Relaxed structures from a DFT study of these cases:
- tricarbonyl(trimethylenemethane)ruthenium adsorbed on a full inhibitor layer of ethanol (bound by EtOH + OH* → C2H5O* + H2O; 5.4 per nm²) on amorphous Al2O3 with 7.2 OH per nm²
- the reaction [C2H5O]* + Ru(tmm)(CO)3 → [C2H5O]Ru(tmm)(CO)2* + CO (Ru(tmm)(CO)3 = tricarbonyl(trimethylenemethane)ruthenium) at a full inhibitor layer of ethanol (bound by EtOH + OH* → C2H5O* + H2O; 5.4 per nm²) on amorphous Al2O3 with 7.2 OH per nm²
- the reaction O-H* + Ru(tmm)(CO)3 → O-Ru(CO)3(tmm·H)* (Ru(tmm)(CO)3 = tricarbonyl(trimethylenemethane)ruthenium) at a full inhibitor layer of ethanol (bound by EtOH + OH* → C2H5O* + H2O; 5.4 per nm²) on amorphous Al2O3 with 7.2 OH per nm²
- the reaction Ru(tmm)(CO)3 → Ru(tmm)(CO)2* + CO (Ru(tmm)(CO)3 = tricarbonyl(trimethylenemethane)ruthenium) at a full inhibitor layer of ethanol (bound by EtOH + OH* → C2H5O* + H2O; 5.4 per nm²) on amorphous Al2O3 with 7.2 OH per nm²
- tricarbonyl(trimethylenemethane)ruthenium adsorbed on a full inhibitor layer of ethanol (bound by EtOH + OH* → C2H5O* + H2O; 5.4 per nm²), less one molecule per cell, on amorphous Al2O3 with 7.2 OH per nm²
- the reaction [C2H5O]* + Ru(tmm)(CO)3 → [C2H5O]Ru(tmm)(CO)2* + CO (Ru(tmm)(CO)3 = tricarbonyl(trimethylenemethane)ruthenium) at a full inhibitor layer of ethanol (bound by EtOH + OH* → C2H5O* + H2O; 5.4 per nm²), less one molecule per cell, on amorphous Al2O3 with 7.2 OH per nm²
- the reaction O-H* + Ru(tmm)(CO)3 → O-Ru(CO)3(tmm·H)* (Ru(tmm)(CO)3 = tricarbonyl(trimethylenemethane)ruthenium) at a full inhibitor layer of ethanol (bound by EtOH + OH* → C2H5O* + H2O; 5.4 per nm²), less one molecule per cell, on amorphous Al2O3 with 7.2 OH per nm²
- the reaction Ru(tmm)(CO)3 → Ru(tmm)(CO)2* + CO (Ru(tmm)(CO)3 = tricarbonyl(trimethylenemethane)ruthenium) at a full inhibitor layer of ethanol (bound by EtOH + OH* → C2H5O* + H2O; 5.4 per nm²), less one molecule per cell, on amorphous Al2O3 with 7.2 OH per nm²

They can include metastable forms and reference structures, such as a clean host or a free molecule. Learned potentials proposed many of the starting structures, and made any amorphous part.

A slab (Al36C19H44O64Ru), relaxed in r2SCAN+rVV10 with the first 52 atoms held:
164
Lattice="10.3634 0 0 -0.0736 10.699 0 0 0 32.5" pbc="T T F"
H 0.559 4.656 6
H 9.607 0.713 6.199
H 5.632 10.403 6.731
O 0.467 5.129 6.829
O 9.748 10.666 6.761
H 9.216 6.821 7.071
O 5.081 10.394 7.52
H 5.85 3.325 7.611
H 1.074 0.032 7.696
O 8.667 6.339 7.703
O 9.895 2.857 7.856
O 7.309 9.059 7.923
O 7.394 1.112 8.008
O 5.21 2.731 8.013
O 2.407 3.369 8.13
Al 9.449 4.684 8.081
Al 1.776 5.05 8.104
O 2.843 6.349 8.106
Al 8.641 10.293 8.097
O 1.708 0.529 8.281
Al 1.059 2.227 8.485
Al 5.694 1.061 8.626
O 7.882 4.029 8.639
O 9.609 8.793 8.656
Al 8.473 2.212 8.85
Al 5.698 9.097 8.78
Al 8.071 7.672 8.858
O 3.776 9.044 9.201
Al 3.864 3.176 9.336
O 0.419 4.942 9.326
O 9.387 0.712 9.424
Al 3.141 7.388 9.432
O 4.031 1.361 9.509
O 6.329 7.542 9.528
Al 2.936 10.63 9.5
O 5.972 10.427 9.972
Al 6.879 4.149 10.114
O 0.801 2.328 10.245
O 5.134 4.168 10.174
Al 10.305 8.272 10.16
O 1.593 7.613 10.329
O 9.011 7.104 10.36
O 7.605 2.534 10.503
O 2.728 4.054 10.619
Al 0.226 0.58 10.739
O 4.096 6.629 10.674
Al 0.954 4.024 10.781
O 1.936 10.629 10.955
O 7.274 5.504 11.122
Al 5.875 6.843 11.183
O 9.971 9.604 11.252
Al 4.009 4.947 11.604
Al 5.878 10.116 11.64
Al 8.896 5.924 11.702
O 10.085 4.567 11.966
Al 8.002 1.816 12.096
Al 2.001 7.276 12.081
O 9.718 1.299 12.205
O 6.372 8.455 12.206
O 4.38 10.558 12.491
O 6.867 0.547 12.595
O 2.485 5.641 12.582
O 5.228 5.971 12.619
O 4.5 3.578 12.747
O 0.297 7.439 12.676
Al 2.547 10.417 12.686
Al 10.112 9.149 12.905
O 2.747 8.544 13.059
O 7.588 3.123 13.166
O 2.283 1.474 13.295
O 8.643 5.942 13.509
O 0.897 10.256 13.537
Al 0.359 1.245 13.732
Al 3.518 2.553 13.752
Al 6 3.352 13.784
Al 9.731 4.363 13.857
Al 7.09 8.525 13.894
Al 5.386 0.242 14.024
O 8.839 8.612 13.963
Al 2.276 5.403 14.312
Al 5.124 6.172 14.32
O 0.145 2.881 14.362
O 5.056 1.918 14.47
Al 9.964 7.066 14.451
O 0.588 5.54 14.591
O 6.497 7.148 14.788
O 6.628 9.993 14.819
O 2.892 3.821 14.876
O 6.012 4.73 14.914
O 3.486 6.607 14.881
Al 2.85 8.382 14.927
O 3.887 10.027 14.888
O 9.425 0.812 14.983
Al 7.63 5.628 15.057
O 0.98 8.083 15.198
O 8.622 4.176 15.363
Al 8.077 0.002 15.746
Al 9.23 2.524 15.744
O 8.848 6.751 15.892
H 0.72 8.652 15.933
H 3.894 10.109 15.86
H 2.633 2.258 16.213
C 2.579 3.351 16.235
O 7.561 1.668 16.276
H 1.543 3.603 16.456
O 3.081 8.65 16.671
H 4.882 1.294 16.784
H 4.587 3.733 16.897
O 8.333 9.674 17.086
C 3.564 3.936 17.211
C 9.243 6.515 17.24
O 10.106 2.565 17.254
H 3.439 5.017 17.294
H 9.855 5.609 17.278
H 2.262 6.873 17.349
C 6.811 2.001 17.445
H 6.531 3.058 17.37
H 5.858 0.069 17.637
C 5.584 1.129 17.601
H 9.846 7.361 17.58
C 2.773 7.781 17.717
H 7.406 5.515 17.781
H 4.729 6.88 17.818
O 2.183 0.506 17.891
H 7.394 7.285 17.995
H 9.597 0.36 18.085
C 8.002 6.384 18.094
H 3.401 3.501 18.199
H 10.018 9.38 18.241
C 9.132 10.037 18.191
H 7.455 1.894 18.322
H 8.933 3.811 18.423
H 2.061 8.264 18.406
H 5.072 1.376 18.534
C 9.764 3.092 18.501
C 4.025 7.392 18.481
H 0.952 4.61 18.574
H 4.521 8.289 18.859
C 2.178 0.329 19.02
H 8.26 6.233 19.145
H 9.41 2.291 19.172
C 0.578 3.777 19.176
H 1.398 3.07 19.322
H 3.794 6.735 19.324
C 8.354 9.903 19.489
H 7.51 10.597 19.508
H 7.962 8.89 19.599
H 0.286 4.166 20.155
H 4.915 10.386 20.171
H 8.988 10.121 20.351
H 4.291 2.035 20.544
Ru 2.252 0.061 20.921
C 1.369 9.027 20.922
O 0.903 7.982 20.953
C 4.325 10.107 21.035
C 0.687 1.043 21.399
C 3.711 1.695 21.393
H 4.456 9.093 21.392
O 10.147 1.651 21.754
C 4.015 0.42 21.967
H 3.308 2.471 22.032
C 3.037 10.689 22.988
H 3.141 9.687 23.385
H 2.695 0.729 23.661

A slab (Al36C19H44O64Ru), relaxed in r2SCAN+rVV10 with the first 52 atoms held:
164
Lattice="10.3634 0 0 -0.0736 10.699 0 0 0 32.5" pbc="T T F"
H 0.559 4.656 6
H 9.607 0.713 6.199
H 5.632 10.403 6.731
O 0.467 5.129 6.829
O 9.748 10.666 6.761
H 9.216 6.821 7.071
O 5.081 10.394 7.52
H 5.85 3.325 7.611
H 1.074 0.032 7.696
O 8.667 6.339 7.703
O 9.895 2.857 7.856
O 7.309 9.059 7.923
O 7.394 1.112 8.008
O 5.21 2.731 8.013
O 2.407 3.369 8.13
Al 9.449 4.684 8.081
Al 1.776 5.05 8.104
O 2.843 6.349 8.106
Al 8.641 10.293 8.097
O 1.708 0.529 8.281
Al 1.059 2.227 8.485
Al 5.694 1.061 8.626
O 7.882 4.029 8.639
O 9.609 8.793 8.656
Al 8.473 2.212 8.85
Al 5.698 9.097 8.78
Al 8.071 7.672 8.858
O 3.776 9.044 9.201
Al 3.864 3.176 9.336
O 0.419 4.942 9.326
O 9.387 0.712 9.424
Al 3.141 7.388 9.432
O 4.031 1.361 9.509
O 6.329 7.542 9.528
Al 2.936 10.63 9.5
O 5.972 10.427 9.972
Al 6.879 4.149 10.114
O 0.801 2.328 10.245
O 5.134 4.168 10.174
Al 10.305 8.272 10.16
O 1.593 7.613 10.329
O 9.011 7.104 10.36
O 7.605 2.534 10.503
O 2.728 4.054 10.619
Al 0.226 0.58 10.739
O 4.096 6.629 10.674
Al 0.954 4.024 10.781
O 1.936 10.629 10.955
O 7.274 5.504 11.122
Al 5.875 6.843 11.183
O 9.971 9.604 11.252
Al 4.009 4.947 11.604
Al 5.878 10.117 11.641
Al 8.895 5.926 11.7
O 10.085 4.574 11.962
Al 8 1.817 12.098
Al 2.003 7.275 12.083
O 9.716 1.299 12.197
O 6.37 8.454 12.205
O 4.38 10.558 12.493
O 6.867 0.546 12.598
O 2.486 5.64 12.586
O 5.229 5.971 12.618
O 0.301 7.443 12.68
Al 2.549 10.416 12.686
O 4.494 3.586 12.764
Al 10.112 9.153 12.904
O 2.753 8.542 13.06
O 7.583 3.119 13.173
O 2.282 1.476 13.292
O 8.644 5.947 13.508
O 0.901 10.257 13.53
Al 0.362 1.246 13.718
Al 3.513 2.553 13.764
Al 5.997 3.346 13.8
Al 9.735 4.376 13.85
Al 7.088 8.525 13.892
Al 5.379 0.24 14.03
O 8.836 8.616 13.955
O 0.137 2.885 14.336
Al 2.279 5.4 14.317
Al 5.127 6.167 14.319
O 5.048 1.915 14.48
Al 9.967 7.074 14.45
O 0.59 5.543 14.592
O 6.495 7.148 14.785
O 6.619 9.988 14.821
O 2.877 3.809 14.898
O 6.015 4.73 14.923
O 3.491 6.602 14.885
Al 2.851 8.379 14.928
O 3.876 10.031 14.891
O 9.425 0.812 14.958
Al 7.633 5.634 15.059
O 0.988 8.082 15.197
O 8.636 4.189 15.364
Al 8.075 0.009 15.727
Al 9.213 2.52 15.706
O 8.844 6.771 15.885
H 3.885 10.11 15.864
H 0.756 8.601 15.977
O 7.541 1.687 16.215
H 2.524 2.217 16.184
C 2.477 3.311 16.223
H 1.433 3.569 16.377
O 3.07 8.655 16.677
H 4.923 1.289 16.907
H 4.431 3.635 17.074
O 8.378 9.705 17.072
O 10.04 2.474 17.244
C 9.218 6.571 17.244
H 6.58 3.092 17.35
C 3.386 3.868 17.284
H 9.873 5.699 17.306
C 6.877 2.04 17.428
H 3.283 4.951 17.354
H 4.799 6.765 17.444
H 2.286 6.891 17.426
H 9.771 7.448 17.586
H 5.97 0.107 17.732
C 5.675 1.16 17.686
H 7.395 5.519 17.734
C 2.903 7.756 17.729
H -0.028 9.367 17.674
H 9.865 0.327 17.849
C 9.457 9.986 17.941
H 7.342 7.282 17.992
C 7.968 6.393 18.074
O 2.423 0.374 18.222
C 4.251 7.273 18.241
H 7.59 1.953 18.256
C 9.981 3.336 18.338
H 3.115 3.439 18.251
H 0.421 4.094 18.278
H 9.036 3.899 18.36
H 2.352 8.245 18.549
H 5.222 1.421 18.644
H 4.855 8.129 18.554
H 8.211 6.22 19.125
H 4.15 6.585 19.086
C 2.706 0.371 19.33
C 9.078 9.69 19.378
H 8.775 8.649 19.5
C 10.142 2.588 19.649
H 0.726 2.047 19.657
H 8.239 10.321 19.685
H 9.342 1.858 19.791
H 9.917 9.889 20.05
H 5.427 9.838 20.052
H 10.134 3.279 20.497
H 3.549 8.362 20.667
C 5.25 10.394 20.964
Ru 3.217 0.443 21.18
H 6.078 0.427 21.228
C 3.604 2.312 21.161
O 3.87 3.426 21.153
C 3.417 8.947 21.568
C 1.459 0.585 21.917
C 4.487 9.784 22.008
H 2.731 8.545 22.304
O 0.425 0.643 22.406
C 4.174 10.643 23.108
H 4.978 0.682 23.417
H 3.506 10.281 23.879

A slab (Al36C12H38O61), relaxed in r2SCAN+rVV10 with the first 52 atoms held:
147
Lattice="10.3634 0 0 -0.0736 10.699 0 0 0 27.5" pbc="T T F"
H 0.559 4.656 6
H 9.607 0.713 6.199
H 5.632 10.403 6.731
O 0.467 5.129 6.829
O 9.748 10.666 6.761
H 9.216 6.821 7.071
O 5.081 10.394 7.52
H 5.85 3.325 7.611
H 1.074 0.032 7.696
O 8.667 6.339 7.703
O 9.895 2.857 7.856
O 7.309 9.059 7.923
O 7.394 1.112 8.008
O 5.21 2.731 8.013
O 2.407 3.369 8.13
Al 9.449 4.684 8.081
Al 1.776 5.05 8.104
O 2.843 6.349 8.106
Al 8.641 10.293 8.097
O 1.708 0.529 8.281
Al 1.059 2.227 8.485
Al 5.694 1.061 8.626
O 7.882 4.029 8.639
O 9.609 8.793 8.656
Al 8.473 2.212 8.85
Al 5.698 9.097 8.78
Al 8.071 7.672 8.858
O 3.776 9.044 9.201
Al 3.864 3.176 9.336
O 0.419 4.942 9.326
O 9.387 0.712 9.424
Al 3.141 7.388 9.432
O 4.031 1.361 9.509
O 6.329 7.542 9.528
Al 2.936 10.63 9.5
O 5.972 10.427 9.972
Al 6.879 4.149 10.114
O 0.801 2.328 10.245
O 5.134 4.168 10.174
Al 10.305 8.272 10.16
O 1.593 7.613 10.329
O 9.011 7.104 10.36
O 7.605 2.534 10.503
O 2.728 4.054 10.619
Al 0.226 0.58 10.739
O 4.096 6.629 10.674
Al 0.954 4.024 10.781
O 1.936 10.629 10.955
O 7.274 5.504 11.122
Al 5.875 6.843 11.183
O 9.971 9.604 11.252
Al 4.009 4.947 11.604
Al 5.878 10.114 11.639
Al 8.897 5.925 11.701
O 10.085 4.568 11.965
Al 8.002 1.815 12.095
Al 2.001 7.277 12.082
O 9.719 1.304 12.199
O 6.371 8.453 12.206
O 4.381 10.561 12.488
O 6.87 0.543 12.596
O 2.49 5.645 12.589
O 5.227 5.973 12.621
O 4.497 3.579 12.749
O 0.297 7.438 12.675
Al 2.549 10.419 12.684
Al 10.113 9.148 12.906
O 2.745 8.547 13.059
O 7.581 3.122 13.162
O 2.286 1.475 13.295
O 8.643 5.941 13.509
O 0.898 10.259 13.534
Al 0.361 1.25 13.723
Al 3.517 2.555 13.758
Al 5.997 3.353 13.784
Al 9.736 4.362 13.854
Al 7.089 8.524 13.892
Al 5.389 0.243 14.022
O 8.838 8.607 13.96
Al 2.279 5.411 14.319
Al 5.124 6.177 14.321
O 0.153 2.883 14.358
O 5.057 1.918 14.473
Al 9.96 7.063 14.452
O 0.588 5.538 14.59
O 6.5 7.147 14.789
O 6.628 9.99 14.82
O 2.897 3.826 14.885
O 6.01 4.732 14.913
O 3.489 6.622 14.894
Al 2.838 8.394 14.93
O 3.899 10.021 14.883
O 9.413 0.822 14.956
Al 7.63 5.623 15.055
O 0.976 8.075 15.19
O 8.618 4.167 15.352
Al 9.228 2.52 15.736
Al 8.013 10.693 15.732
O 8.854 6.732 15.902
H 3.913 10.09 15.856
H 0.742 8.598 15.968
H 2.614 2.287 16.248
O 7.572 1.65 16.296
C 2.595 3.382 16.254
H 1.57 3.666 16.486
O 3.006 8.723 16.68
H 4.901 1.251 16.831
H 4.623 3.698 16.886
O 8.415 9.66 17.048
O 10.139 2.564 17.224
C 3.613 3.954 17.204
H 9.859 5.527 17.239
C 9.264 6.447 17.237
H 3.535 5.041 17.251
H 2.342 6.916 17.441
C 6.838 1.938 17.489
H 6.558 2.996 17.461
H 4.862 6.994 17.517
H 5.896 0 17.621
C 5.614 1.057 17.632
H 9.889 7.271 17.592
C 2.885 7.828 17.747
H 9.899 0.299 17.802
H 7.413 5.472 17.771
H -0.038 9.315 17.768
C 9.456 9.974 17.949
C 8.034 6.314 18.106
H 7.446 7.231 18.057
H 3.445 3.56 18.207
C 4.251 7.455 18.297
H 7.493 1.791 18.352
C 9.809 2.966 18.519
H 8.985 3.698 18.519
H 2.282 8.287 18.545
H 5.12 1.258 18.585
H 4.774 8.352 18.638
H 1.006 4.46 18.723
H 9.458 2.105 19.113
H 8.305 6.113 19.145
H 4.173 6.759 19.137
C 0.642 3.567 19.237
H 1.455 2.838 19.276
C 9 9.785 19.383
H 8.681 8.756 19.556
H 8.151 10.439 19.598
H 9.805 10.023 20.083
H 0.378 3.843 20.261

A slab (Al36C12H38O61), relaxed in r2SCAN+rVV10 with the first 52 atoms held:
147
Lattice="10.3634 0 0 -0.0736 10.699 0 0 0 27.5" pbc="T T F"
H 0.559 4.656 6
H 9.607 0.713 6.199
H 5.632 10.403 6.731
O 0.467 5.129 6.829
O 9.748 10.666 6.761
H 9.216 6.821 7.071
O 5.081 10.394 7.52
H 5.85 3.325 7.611
H 1.074 0.032 7.696
O 8.667 6.339 7.703
O 9.895 2.857 7.856
O 7.309 9.059 7.923
O 7.394 1.112 8.008
O 5.21 2.731 8.013
O 2.407 3.369 8.13
Al 9.449 4.684 8.081
Al 1.776 5.05 8.104
O 2.843 6.349 8.106
Al 8.641 10.293 8.097
O 1.708 0.529 8.281
Al 1.059 2.227 8.485
Al 5.694 1.061 8.626
O 7.882 4.029 8.639
O 9.609 8.793 8.656
Al 8.473 2.212 8.85
Al 5.698 9.097 8.78
Al 8.071 7.672 8.858
O 3.776 9.044 9.201
Al 3.864 3.176 9.336
O 0.419 4.942 9.326
O 9.387 0.712 9.424
Al 3.141 7.388 9.432
O 4.031 1.361 9.509
O 6.329 7.542 9.528
Al 2.936 10.63 9.5
O 5.972 10.427 9.972
Al 6.879 4.149 10.114
O 0.801 2.328 10.245
O 5.134 4.168 10.174
Al 10.305 8.272 10.16
O 1.593 7.613 10.329
O 9.011 7.104 10.36
O 7.605 2.534 10.503
O 2.728 4.054 10.619
Al 0.226 0.58 10.739
O 4.096 6.629 10.674
Al 0.954 4.024 10.781
O 1.936 10.629 10.955
O 7.274 5.504 11.122
Al 5.875 6.843 11.183
O 9.971 9.604 11.252
Al 4.009 4.947 11.604
Al 5.878 10.114 11.639
Al 8.897 5.926 11.7
O 10.086 4.572 11.962
Al 8.002 1.816 12.097
Al 2.003 7.273 12.082
O 9.716 1.296 12.202
O 6.37 8.456 12.209
O 4.38 10.564 12.482
O 6.866 0.545 12.599
O 2.493 5.641 12.597
O 5.228 5.973 12.621
O 0.299 7.435 12.672
Al 2.551 10.418 12.684
O 4.498 3.58 12.75
Al 10.115 9.147 12.903
O 2.748 8.545 13.056
O 7.585 3.124 13.165
O 2.284 1.475 13.298
O 8.644 5.941 13.506
O 0.901 10.255 13.534
Al 0.358 1.242 13.728
Al 3.518 2.553 13.757
Al 5.998 3.356 13.785
Al 9.735 4.369 13.85
Al 7.091 8.532 13.899
Al 5.393 0.246 14.014
O 8.839 8.607 13.952
O 0.141 2.883 14.34
Al 2.282 5.406 14.33
Al 5.125 6.179 14.321
Al 9.962 7.065 14.446
O 5.058 1.918 14.473
O 0.59 5.537 14.594
O 6.498 7.152 14.788
O 6.626 9.997 14.829
O 2.906 3.818 14.899
O 6.012 4.734 14.915
O 3.49 6.622 14.9
Al 2.839 8.396 14.926
O 3.899 10.028 14.871
O 9.426 0.812 14.978
Al 7.632 5.632 15.055
O 0.98 8.072 15.185
O 8.631 4.183 15.363
Al 9.222 2.522 15.721
Al 8.073 0.014 15.751
H 3.896 10.099 15.845
O 8.847 6.757 15.888
H 0.742 8.607 15.954
O 7.554 1.695 16.229
C 2.602 3.308 16.245
H 2.897 2.252 16.253
H 1.524 3.34 16.383
O 3.005 8.753 16.67
H 5.629 2.024 16.858
H 4.436 4.072 17.086
O 8.399 9.678 17.068
C 6.65 2.189 17.217
O 10.101 2.463 17.225
H 9.88 5.608 17.246
C 9.252 6.502 17.23
H 6.796 3.272 17.279
C 3.363 4.088 17.284
H 3.034 5.128 17.31
H 4.736 6.905 17.534
H 2.217 7.028 17.495
H 0.039 9.373 17.519
H 9.842 7.35 17.582
H 7.425 5.471 17.743
H 9.892 0.295 17.836
C 2.836 7.901 17.766
C 9.523 9.939 17.884
H 7.406 7.229 18.045
C 8.02 6.328 18.089
H 0.496 4.107 18.21
H 3.175 3.654 18.269
C 4.178 7.439 18.307
C 10.182 3.25 18.37
H 6.686 0.462 18.508
C 6.853 1.539 18.567
H 9.204 3.686 18.634
H 4.774 8.302 18.61
H 2.284 8.429 18.558
H 7.869 1.706 18.927
H 8.288 6.125 19.128
H 4.059 6.777 19.17
H 1.305 1.992 19.291
H 6.151 1.961 19.291
C 9.269 9.54 19.325
H 9.015 8.483 19.405
C 0.345 2.447 19.548
H 8.441 10.115 19.742
H 10.022 1.642 19.816
H 10.159 9.728 19.932
H 0.485 3.087 20.423

A slab (Al36C19H44O64Ru), relaxed in r2SCAN+rVV10 with the first 52 atoms held:
164
Lattice="10.3634 0 0 -0.0736 10.699 0 0 0 32.5" pbc="T T F"
H 0.559 4.656 6
H 9.607 0.713 6.199
H 5.632 10.403 6.731
O 0.467 5.129 6.829
O 9.748 10.666 6.761
H 9.216 6.821 7.071
O 5.081 10.394 7.52
H 5.85 3.325 7.611
H 1.074 0.032 7.696
O 8.667 6.339 7.703
O 9.895 2.857 7.856
O 7.309 9.059 7.923
O 7.394 1.112 8.008
O 5.21 2.731 8.013
O 2.407 3.369 8.13
Al 9.449 4.684 8.081
Al 1.776 5.05 8.104
O 2.843 6.349 8.106
Al 8.641 10.293 8.097
O 1.708 0.529 8.281
Al 1.059 2.227 8.485
Al 5.694 1.061 8.626
O 7.882 4.029 8.639
O 9.609 8.793 8.656
Al 8.473 2.212 8.85
Al 5.698 9.097 8.78
Al 8.071 7.672 8.858
O 3.776 9.044 9.201
Al 3.864 3.176 9.336
O 0.419 4.942 9.326
O 9.387 0.712 9.424
Al 3.141 7.388 9.432
O 4.031 1.361 9.509
O 6.329 7.542 9.528
Al 2.936 10.63 9.5
O 5.972 10.427 9.972
Al 6.879 4.149 10.114
O 0.801 2.328 10.245
O 5.134 4.168 10.174
Al 10.305 8.272 10.16
O 1.593 7.613 10.329
O 9.011 7.104 10.36
O 7.605 2.534 10.503
O 2.728 4.054 10.619
Al 0.226 0.58 10.739
O 4.096 6.629 10.674
Al 0.954 4.024 10.781
O 1.936 10.629 10.955
O 7.274 5.504 11.122
Al 5.875 6.843 11.183
O 9.971 9.604 11.252
Al 4.009 4.947 11.604
Al 5.867 10.112 11.643
Al 8.897 5.927 11.698
O 10.088 4.577 11.963
Al 8.001 1.816 12.101
Al 1.999 7.295 12.087
O 9.722 1.313 12.198
O 6.366 8.454 12.211
O 4.381 10.535 12.539
O 6.86 0.542 12.596
O 2.485 5.654 12.565
O 5.229 5.961 12.615
O 0.294 7.445 12.668
Al 2.54 10.416 12.685
O 4.463 3.576 12.787
Al 10.115 9.156 12.901
O 2.73 8.553 13.096
O 7.553 3.122 13.155
O 2.306 1.465 13.31
O 8.643 5.945 13.502
O 0.891 10.273 13.522
Al 0.378 1.27 13.727
Al 3.51 2.546 13.83
Al 5.978 3.351 13.787
Al 9.754 4.385 13.851
Al 7.097 8.534 13.898
O 8.84 8.61 13.944
Al 5.429 0.225 14.038
O 0.2 2.922 14.339
Al 2.279 5.411 14.283
Al 5.121 6.184 14.311
Al 9.952 7.088 14.446
O 5.064 1.891 14.503
O 0.598 5.577 14.587
O 6.491 7.156 14.781
O 6.693 10.012 14.837
O 9.428 0.878 14.936
O 2.918 3.865 14.922
O 6.003 4.738 14.914
O 3.477 6.625 14.871
Al 7.629 5.623 15.041
Al 2.818 8.367 14.992
O 3.976 9.859 14.992
O 0.94 8.141 15.207
O 8.629 4.169 15.34
Al 9.276 2.543 15.749
H 0.566 8.766 15.848
Al 8.102 10.683 15.774
O 8.833 6.744 15.875
H 4.085 10.04 15.945
O 1.807 0.776 16.325
C 2.498 3.737 16.327
O 7.698 1.635 16.384
H 1.619 3.1 16.356
H 2.195 4.736 16.649
H 3.925 2.237 16.873
H 6.551 3.237 16.886
O 2.919 8.393 16.88
O 8.853 9.559 16.854
H 1.964 6.567 16.975
H 5.772 1.679 17.062
H 4.486 3.887 17.137
C 2.434 0.334 17.185
C 6.707 2.209 17.227
O 10.159 2.59 17.249
C 3.618 3.233 17.181
H 4.387 6.062 17.153
C 9.223 6.526 17.225
H 9.904 5.673 17.262
C 2.608 7.204 17.593
H 9.746 7.418 17.575
O 6.244 9.98 17.63
H 7.459 5.377 17.712
C 5.111 10.052 17.848
C 3.862 6.468 18.018
H 7.31 7.137 17.978
H 0.188 9.563 18.01
C 9.53 9.974 18.026
H 9.725 0.366 18.05
C 7.983 6.28 18.055
H 3.275 3.163 18.216
H 0.763 4.163 18.165
C 10.335 3.413 18.349
Ru 3.352 10.015 18.43
H 4.537 7.152 18.531
H 2.006 7.466 18.471
H 9.432 4 18.576
C 7.061 2.194 18.697
H 3.624 5.646 18.697
H 7.944 2.795 18.901
H 7.247 1.179 19.05
H 8.23 6.119 19.107
H 1.255 2.015 19.338
H 6.225 2.609 19.268
C 8.844 9.504 19.301
H 7.797 9.804 19.312
H 8.876 8.419 19.398
C 0.368 2.606 19.572
H 9.935 1.915 19.859
C 1.773 9.822 20.029
C 3.738 0.608 20.146
H 1.332 8.835 20.122
H 1.081 10.653 20.057
H 3.096 1.48 20.186
H 9.33 9.934 20.179
C 3.995 8.93 20.298
H 4.781 0.79 20.378
H 0.59 3.257 20.422
H 3.595 7.926 20.383
C 3.106 10.028 20.487
H 5.041 9.048 20.558
O 9.719 0.042 24.483
C 10.024 0.338 25.526
